Relaxed structures from a DFT study of C2 adsorbed on Ni/Si-terminated NiSi(111)

They can include metastable forms and reference structures, such as a clean host or a free molecule. Learned potentials proposed many of the starting structures, and made any amorphous part.

A slab (C2Ni42Si48), relaxed in rev-vdW-DF2 with the first 51 atoms held:
92
Lattice="12.2077 0 0 -3.6401 9.4845 0 0 0 22.5" pbc="T T F"
Si 10.925 0.632 6
Si 5.643 3.794 6
Si 0.36 6.955 6
Ni 10.224 2.833 6.214
Ni 4.942 5.995 6.214
Ni -0.341 9.156 6.214
Si 5.426 0.475 6.349
Si 0.144 3.637 6.349
Si 7.069 6.798 6.349
Si 1.746 1.488 6.425
Si 8.671 4.65 6.425
Si 3.389 7.811 6.425
Ni 3.874 2.291 6.56
Ni -1.409 5.453 6.56
Ni 5.516 8.614 6.56
Si 8.455 1.331 6.774
Si 3.172 4.492 6.774
Si -2.11 7.654 6.774
Ni 6.365 2.25 7.511
Ni 1.083 5.412 7.511
Ni 8.008 8.573 7.511
Ni -0.119 1.743 7.78
Ni 6.806 4.905 7.78
Ni 1.523 8.066 7.78
Si 9.998 2.662 8.517
Si 4.716 5.824 8.517
Si -0.567 8.985 8.517
Ni 2.372 1.702 8.731
Ni 9.297 4.863 8.731
Ni 4.015 8.025 8.731
Si 6.102 0.357 8.942
Si 4.499 2.505 8.866
Si 0.82 3.518 8.942
Si -0.783 5.667 8.866
Si 7.745 6.68 8.942
Si 6.142 8.828 8.866
Ni 8.229 1.16 9.077
Ni 2.947 4.321 9.077
Ni -2.336 7.483 9.077
Si 0.603 0.2 9.291
Si 7.528 3.361 9.291
Si 2.246 6.522 9.291
Ni 10.721 1.119 10.028
Ni 5.438 4.28 10.028
Ni 0.156 7.441 10.028
Ni 4.236 0.612 10.297
Ni -1.046 3.773 10.297
Ni 5.879 6.934 10.297
Si 2.147 1.531 11.033
Si 9.072 4.692 11.033
Si 3.789 7.854 11.033
Ni 6.703 0.557 11.239
Ni 1.441 3.723 11.257
Ni 8.343 6.895 11.253
Si 8.836 1.351 11.393
Si 3.591 4.489 11.411
Si -0.061 5.541 11.41
Si -1.705 7.661 11.435
Si 5.21 2.376 11.531
Si 6.777 8.704 11.512
Ni -3.264 9.458 11.549
Ni 7.339 3.218 11.623
Ni 2.053 6.335 11.585
Si -0.283 2.196 11.782
Si 6.611 5.411 11.812
Si 1.288 8.549 11.821
Ni 9.83 3.101 12.43
Ni 4.472 6.314 12.531
Ni -1.926 5.665 12.671
Ni -0.901 9.401 12.741
Ni 3.309 2.591 12.854
Ni 4.866 9.02 12.87
Si 6.494 0.278 13.637
Si 1.292 3.371 13.64
Ni 0.534 5.62 13.63
Si 7.95 6.921 13.643
Ni 5.811 2.609 13.777
Ni 7.221 9.046 13.764
Si 0.806 0.264 13.9
Si 2.611 6.456 13.938
Si 9.361 1.449 14.031
Ni -0.608 1.976 13.985
Si 4.172 4.41 14.043
Ni 6.314 5.159 13.973
Ni 1.076 8.19 14.021
Si 8.073 3.627 14.078
Si -1.052 7.298 14.116
Si 4.239 0.977 14.268
Si -1.018 4.114 14.307
Si 5.64 7.344 14.349
C 9.507 6.33 14.462
C 9.52 4.911 14.567

A slab (C2Ni42Si48), relaxed in rev-vdW-DF2 with the first 51 atoms held:
92
Lattice="12.2077 0 0 -3.6401 9.4845 0 0 0 22.5" pbc="T T F"
Si 10.925 0.632 6
Si 5.643 3.794 6
Si 0.36 6.955 6
Ni 10.224 2.833 6.214
Ni 4.942 5.995 6.214
Ni -0.341 9.156 6.214
Si 5.426 0.475 6.349
Si 0.144 3.637 6.349
Si 7.069 6.798 6.349
Si 1.746 1.488 6.425
Si 8.671 4.65 6.425
Si 3.389 7.811 6.425
Ni 3.874 2.291 6.56
Ni -1.409 5.453 6.56
Ni 5.516 8.614 6.56
Si 8.455 1.331 6.774
Si 3.172 4.492 6.774
Si -2.11 7.654 6.774
Ni 6.365 2.25 7.511
Ni 1.083 5.412 7.511
Ni 8.008 8.573 7.511
Ni -0.119 1.743 7.78
Ni 6.806 4.905 7.78
Ni 1.523 8.066 7.78
Si 9.998 2.662 8.517
Si 4.716 5.824 8.517
Si -0.567 8.985 8.517
Ni 2.372 1.702 8.731
Ni 9.297 4.863 8.731
Ni 4.015 8.025 8.731
Si 6.102 0.357 8.942
Si 4.499 2.505 8.866
Si 0.82 3.518 8.942
Si -0.783 5.667 8.866
Si 7.745 6.68 8.942
Si 6.142 8.828 8.866
Ni 8.229 1.16 9.077
Ni 2.947 4.321 9.077
Ni -2.336 7.483 9.077
Si 0.603 0.2 9.291
Si 7.528 3.361 9.291
Si 2.246 6.522 9.291
Ni 10.721 1.119 10.028
Ni 5.438 4.28 10.028
Ni 0.156 7.441 10.028
Ni 4.236 0.612 10.297
Ni -1.046 3.773 10.297
Ni 5.879 6.934 10.297
Si 2.147 1.531 11.033
Si 9.072 4.692 11.033
Si 3.789 7.854 11.033
Ni 6.736 0.549 11.218
Ni 8.357 6.887 11.232
Si 8.871 1.337 11.416
Si 5.221 2.372 11.429
Ni 1.412 3.731 11.361
Si 3.584 4.523 11.38
Si -1.716 7.67 11.395
Si -0.117 5.555 11.45
Si 6.817 8.694 11.477
Ni 0.393 0.022 11.629
Ni 7.33 3.162 11.569
Ni 2.033 6.33 11.561
Si -0.338 2.211 11.813
Si 6.606 5.38 11.792
Si 1.325 8.546 11.791
Ni -0.793 9.434 12.516
Ni 9.771 3.137 12.566
Ni 4.462 6.292 12.591
Ni 3.345 2.582 12.69
Ni -2.002 5.789 12.822
Ni 4.925 8.927 12.844
Si 6.552 0.309 13.623
Si 8.159 6.555 13.622
Ni 5.728 2.528 13.682
Ni 0.472 5.791 13.706
Ni 7.317 8.809 13.711
Si 7.855 3.219 13.936
Si 1.785 3.983 13.907
Si 2.603 6.639 13.889
Ni -0.62 1.875 14.039
Si 4.235 4.339 13.978
Ni 6.405 5.017 13.993
Si -1.058 7.54 14.037
Ni 1.089 8.283 13.999
Si 9.432 1.215 14.063
Si -0.976 4.125 14.057
Si -2.737 9.201 14.077
Si 4.165 0.97 14.171
Si 5.809 7.224 14.285
C 1.168 2.532 14.867
C 1.113 1.27 15.022

A slab (C2Ni42Si48), relaxed in rev-vdW-DF2 with the first 51 atoms held:
92
Lattice="12.2077 0 0 -3.6401 9.4845 0 0 0 22.5" pbc="T T F"
Si 10.925 0.632 6
Si 5.643 3.794 6
Si 0.36 6.955 6
Ni 10.224 2.833 6.214
Ni 4.942 5.995 6.214
Ni -0.341 9.156 6.214
Si 5.426 0.475 6.349
Si 0.144 3.637 6.349
Si 7.069 6.798 6.349
Si 1.746 1.488 6.425
Si 8.671 4.65 6.425
Si 3.389 7.811 6.425
Ni 3.874 2.291 6.56
Ni -1.409 5.453 6.56
Ni 5.516 8.614 6.56
Si 8.455 1.331 6.774
Si 3.172 4.492 6.774
Si -2.11 7.654 6.774
Ni 6.365 2.25 7.511
Ni 1.083 5.412 7.511
Ni 8.008 8.573 7.511
Ni -0.119 1.743 7.78
Ni 6.806 4.905 7.78
Ni 1.523 8.066 7.78
Si 9.998 2.662 8.517
Si 4.716 5.824 8.517
Si -0.567 8.985 8.517
Ni 2.372 1.702 8.731
Ni 9.297 4.863 8.731
Ni 4.015 8.025 8.731
Si 6.102 0.357 8.942
Si 4.499 2.505 8.866
Si 0.82 3.518 8.942
Si -0.783 5.667 8.866
Si 7.745 6.68 8.942
Si 6.142 8.828 8.866
Ni 8.229 1.16 9.077
Ni 2.947 4.321 9.077
Ni -2.336 7.483 9.077
Si 0.603 0.2 9.291
Si 7.528 3.361 9.291
Si 2.246 6.522 9.291
Ni 10.721 1.119 10.028
Ni 5.438 4.28 10.028
Ni 0.156 7.441 10.028
Ni 4.236 0.612 10.297
Ni -1.046 3.773 10.297
Ni 5.879 6.934 10.297
Si 2.147 1.531 11.033
Si 9.072 4.692 11.033
Si 3.789 7.854 11.033
Ni 6.714 0.559 11.219
Ni 1.443 3.724 11.242
Ni 8.339 6.903 11.256
Si 8.839 1.303 11.386
Si 3.587 4.496 11.422
Si -1.71 7.661 11.43
Si 5.192 2.372 11.501
Si -0.125 5.524 11.496
Si 6.828 8.701 11.455
Ni 7.332 3.173 11.607
Ni 2.012 6.318 11.581
Ni -3.237 9.476 11.551
Si -0.269 2.214 11.78
Si 6.621 5.377 11.803
Si 1.338 8.547 11.785
Ni 9.839 3.045 12.396
Ni 4.482 6.293 12.542
Ni -0.79 9.458 12.602
Ni -2.062 5.71 12.8
Ni 4.955 8.913 12.834
Ni 3.328 2.602 12.875
Si 6.566 0.212 13.616
Si 1.287 3.456 13.631
Ni 5.793 2.525 13.741
Ni 0.405 5.635 13.741
Ni 7.435 8.965 13.712
Si 0.999 0.433 13.841
Si 2.574 6.341 13.93
Si 9.523 1.211 13.997
Ni -0.559 1.999 14
Si 7.984 3.008 14.008
Si 4.27 4.395 14.047
Ni 6.474 5.068 14.005
Si 6.015 7.248 14.028
Si -1.002 7.506 14.018
Ni 1.158 8.166 13.982
Si 8.818 7.313 14.14
Si 4.26 0.914 14.264
Si -1.209 4.11 14.35
C 9.137 4.462 14.548
C 8.332 5.571 14.488

A slab (C2Ni42Si48), relaxed in rev-vdW-DF2 with the first 51 atoms held:
92
Lattice="12.2077 0 0 -3.6401 9.4845 0 0 0 22.5" pbc="T T F"
Si 10.925 0.632 6
Si 5.643 3.794 6
Si 0.36 6.955 6
Ni 10.224 2.833 6.214
Ni 4.942 5.995 6.214
Ni -0.341 9.156 6.214
Si 5.426 0.475 6.349
Si 0.144 3.637 6.349
Si 7.069 6.798 6.349
Si 1.746 1.488 6.425
Si 8.671 4.65 6.425
Si 3.389 7.811 6.425
Ni 3.874 2.291 6.56
Ni -1.409 5.453 6.56
Ni 5.516 8.614 6.56
Si 8.455 1.331 6.774
Si 3.172 4.492 6.774
Si -2.11 7.654 6.774
Ni 6.365 2.25 7.511
Ni 1.083 5.412 7.511
Ni 8.008 8.573 7.511
Ni -0.119 1.743 7.78
Ni 6.806 4.905 7.78
Ni 1.523 8.066 7.78
Si 9.998 2.662 8.517
Si 4.716 5.824 8.517
Si -0.567 8.985 8.517
Ni 2.372 1.702 8.731
Ni 9.297 4.863 8.731
Ni 4.015 8.025 8.731
Si 6.102 0.357 8.942
Si 4.499 2.505 8.866
Si 0.82 3.518 8.942
Si -0.783 5.667 8.866
Si 7.745 6.68 8.942
Si 6.142 8.828 8.866
Ni 8.229 1.16 9.077
Ni 2.947 4.321 9.077
Ni -2.336 7.483 9.077
Si 0.603 0.2 9.291
Si 7.528 3.361 9.291
Si 2.246 6.522 9.291
Ni 10.721 1.119 10.028
Ni 5.438 4.28 10.028
Ni 0.156 7.441 10.028
Ni 4.236 0.612 10.297
Ni -1.046 3.773 10.297
Ni 5.879 6.934 10.297
Si 2.147 1.531 11.033
Si 9.072 4.692 11.033
Si 3.789 7.854 11.033
Ni 1.461 3.725 11.201
Ni 8.367 6.861 11.224
Ni 6.704 0.558 11.333
Si 8.842 1.347 11.436
Si 3.586 4.51 11.404
Si -1.708 7.648 11.412
Si 6.845 8.692 11.442
Si 5.185 2.368 11.516
Si -0.115 5.518 11.505
Ni 0.391 0.008 11.575
Ni 7.312 3.188 11.601
Ni 2.018 6.332 11.578
Si -0.287 2.236 11.772
Si 6.575 5.396 11.789
Si 1.294 8.534 11.787
Ni 9.787 3.136 12.529
Ni -0.812 9.45 12.521
Ni 4.452 6.294 12.557
Ni 3.275 2.635 12.834
Ni 4.979 8.885 12.773
Ni -2.019 5.766 12.87
Si 1.27 3.506 13.598
Si 8.164 6.63 13.622
Ni 0.391 5.708 13.744
Ni 7.375 8.855 13.702
Ni 5.644 2.577 13.814
Si 2.981 9.433 13.781
Si 7.946 3.595 13.948
Si 0.944 0.015 13.956
Si 9.634 1.192 14.023
Ni -0.425 1.874 13.96
Ni 6.33 5.13 13.984
Si 2.522 6.365 13.957
Ni 1.091 8.193 13.999
Si 4.156 4.429 14.055
Si -1.112 7.57 14.05
Si 4.133 0.907 14.182
Si -1.095 4.048 14.271
Si 5.8 7.307 14.254
C 7.032 1.555 14.676
C 8.259 2.028 14.976

A slab (C2Ni42Si48), relaxed in rev-vdW-DF2 with the first 51 atoms held:
92
Lattice="12.2077 0 0 -3.6401 9.4845 0 0 0 22.5" pbc="T T F"
Si 10.925 0.632 6
Si 5.643 3.794 6
Si 0.36 6.955 6
Ni 10.224 2.833 6.214
Ni 4.942 5.995 6.214
Ni -0.341 9.156 6.214
Si 5.426 0.475 6.349
Si 0.144 3.637 6.349
Si 7.069 6.798 6.349
Si 1.746 1.488 6.425
Si 8.671 4.65 6.425
Si 3.389 7.811 6.425
Ni 3.874 2.291 6.56
Ni -1.409 5.453 6.56
Ni 5.516 8.614 6.56
Si 8.455 1.331 6.774
Si 3.172 4.492 6.774
Si -2.11 7.654 6.774
Ni 6.365 2.25 7.511
Ni 1.083 5.412 7.511
Ni 8.008 8.573 7.511
Ni -0.119 1.743 7.78
Ni 6.806 4.905 7.78
Ni 1.523 8.066 7.78
Si 9.998 2.662 8.517
Si 4.716 5.824 8.517
Si -0.567 8.985 8.517
Ni 2.372 1.702 8.731
Ni 9.297 4.863 8.731
Ni 4.015 8.025 8.731
Si 6.102 0.357 8.942
Si 4.499 2.505 8.866
Si 0.82 3.518 8.942
Si -0.783 5.667 8.866
Si 7.745 6.68 8.942
Si 6.142 8.828 8.866
Ni 8.229 1.16 9.077
Ni 2.947 4.321 9.077
Ni -2.336 7.483 9.077
Si 0.603 0.2 9.291
Si 7.528 3.361 9.291
Si 2.246 6.522 9.291
Ni 10.721 1.119 10.028
Ni 5.438 4.28 10.028
Ni 0.156 7.441 10.028
Ni 4.236 0.612 10.297
Ni -1.046 3.773 10.297
Ni 5.879 6.934 10.297
Si 2.147 1.531 11.033
Si 9.072 4.692 11.033
Si 3.789 7.854 11.033
Ni 6.732 0.556 11.21
Ni 1.444 3.717 11.238
Ni 8.373 6.894 11.192
Si 8.873 1.371 11.412
Si 3.58 4.516 11.396
Si -1.707 7.665 11.404
Si 5.168 2.368 11.486
Si -0.117 5.529 11.491
Si 6.814 8.695 11.47
Ni 0.378 0.012 11.575
Ni 7.312 3.178 11.628
Ni 2.021 6.327 11.587
Si -0.344 2.228 11.802
Si 6.619 5.4 11.772
Si 1.316 8.552 11.79
Ni -0.807 9.465 12.52
Ni 9.747 3.168 12.601
Ni 4.421 6.296 12.601
Ni -2.013 5.792 12.848
Ni 4.916 8.961 12.808
Ni 3.281 2.642 12.871
Si 6.513 0.243 13.597
Si 1.243 3.479 13.628
Si 8.192 6.664 13.582
Ni 5.684 2.476 13.722
Ni 0.399 5.71 13.721
Ni 7.377 8.888 13.699
Si 0.949 0.085 13.936
Ni 6.368 5.187 13.947
Ni -0.489 1.898 14
Si 7.889 2.916 14.033
Si 2.509 6.456 13.96
Si -1.123 7.586 14.041
Ni 1.078 8.22 13.991
Si 9.543 1.192 14.07
Si 3.963 4.449 14.137
Si 5.815 7.341 14.176
Si 4.102 0.906 14.254
Si -1.117 4.102 14.269
C 6.654 3.62 15.228
C 5.383 3.965 15.225
